Relaxed point defects in La4RhSn4 (C2/m)

Each is one defect in a periodic cell, named by the atoms that it adds and removes. Nearby atoms may have rearranged, and its site needn't be the most stable one. Unless it was free, the lattice is the bulk crystal's, which may come from another functional.

One Sn vacancy (La32Rh8Sn31, net moment 0.5 μB), relaxed in r2SCAN:
71
Lattice="0 9.4146 0 11.7802 9.4146 -0.0149 5.2325 18.8292 -19.1788" pbc="T T T"
La 12.732 25.9 -18.088
La 6.846 28.244 -18.106
Sn 10.093 28.244 -18.057
La 12.732 30.588 -18.088
Sn 15.997 30.608 -18.061
Sn 15.997 35.294 -18.061
La 6.841 23.536 -18.046
Sn 10.084 23.536 -18.027
Sn 6.205 21.128 -15.794
La 9.515 21.139 -15.757
Sn 12.121 23.536 -15.84
Sn 6.205 25.945 -15.794
La 9.515 25.934 -15.757
Sn 12.133 28.244 -15.809
La 15.431 32.951 -15.763
La 15.471 28.244 -15.747
La 6.858 23.536 -13.5
Sn 10.324 23.536 -13.509
Sn 4.466 16.524 -13.431
Sn 10.333 18.829 -13.392
Sn 4.466 21.134 -13.431
La 12.769 21.21 -13.424
La 12.769 25.863 -13.424
La 6.816 18.829 -11.713
La 3.646 14.122 -11.267
La 9.595 16.397 -11.315
La 3.257 18.829 -11.306
Rh 12.125 18.829 -11.27
La 9.595 21.261 -11.315
Rh 12.047 23.536 -11.319
Rh 6.069 16.45 -11.198
Rh 6.069 21.208 -11.198
Sn 7.124 14.122 -10.193
Sn 12.773 21.219 -10.118
Sn 12.773 25.854 -10.118
Sn 4.258 11.704 -9.094
Sn 4.258 16.539 -9.094
Sn 9.98 18.829 -9.131
Sn 10.215 23.536 -9.093
Rh 4.874 14.122 -7.971
Rh 10.842 16.472 -7.986
La 7.522 16.561 -8.032
La 7.522 21.097 -8.032
Rh 10.842 21.186 -7.986
La 13.424 18.829 -7.938
La 13.591 23.536 -7.916
Rh 4.761 18.829 -7.789
Sn 6.691 14.122 -5.873
La 10.153 14.122 -5.865
La 10.143 18.829 -5.888
La 4.255 11.762 -5.827
La 4.255 16.482 -5.827
Sn 12.568 16.47 -5.807
Sn 6.692 18.829 -5.781
Sn 12.568 21.188 -5.807
La 7.488 11.778 -3.46
Sn 4.923 14.122 -3.456
La 7.488 16.466 -3.46
La 1.604 4.707 -3.434
La 1.587 9.415 -3.434
Sn 4.9 9.415 -3.416
Sn 10.788 11.769 -3.448
Sn 10.788 16.475 -3.448
Sn 1.02 2.363 -1.161
Sn 1.02 7.051 -1.161
La 4.288 7.051 -1.157
Sn 6.945 9.415 -1.203
La 10.172 9.415 -1.17
La 4.288 11.778 -1.157
Sn 6.923 14.122 -1.178
La 10.172 14.122 -1.174
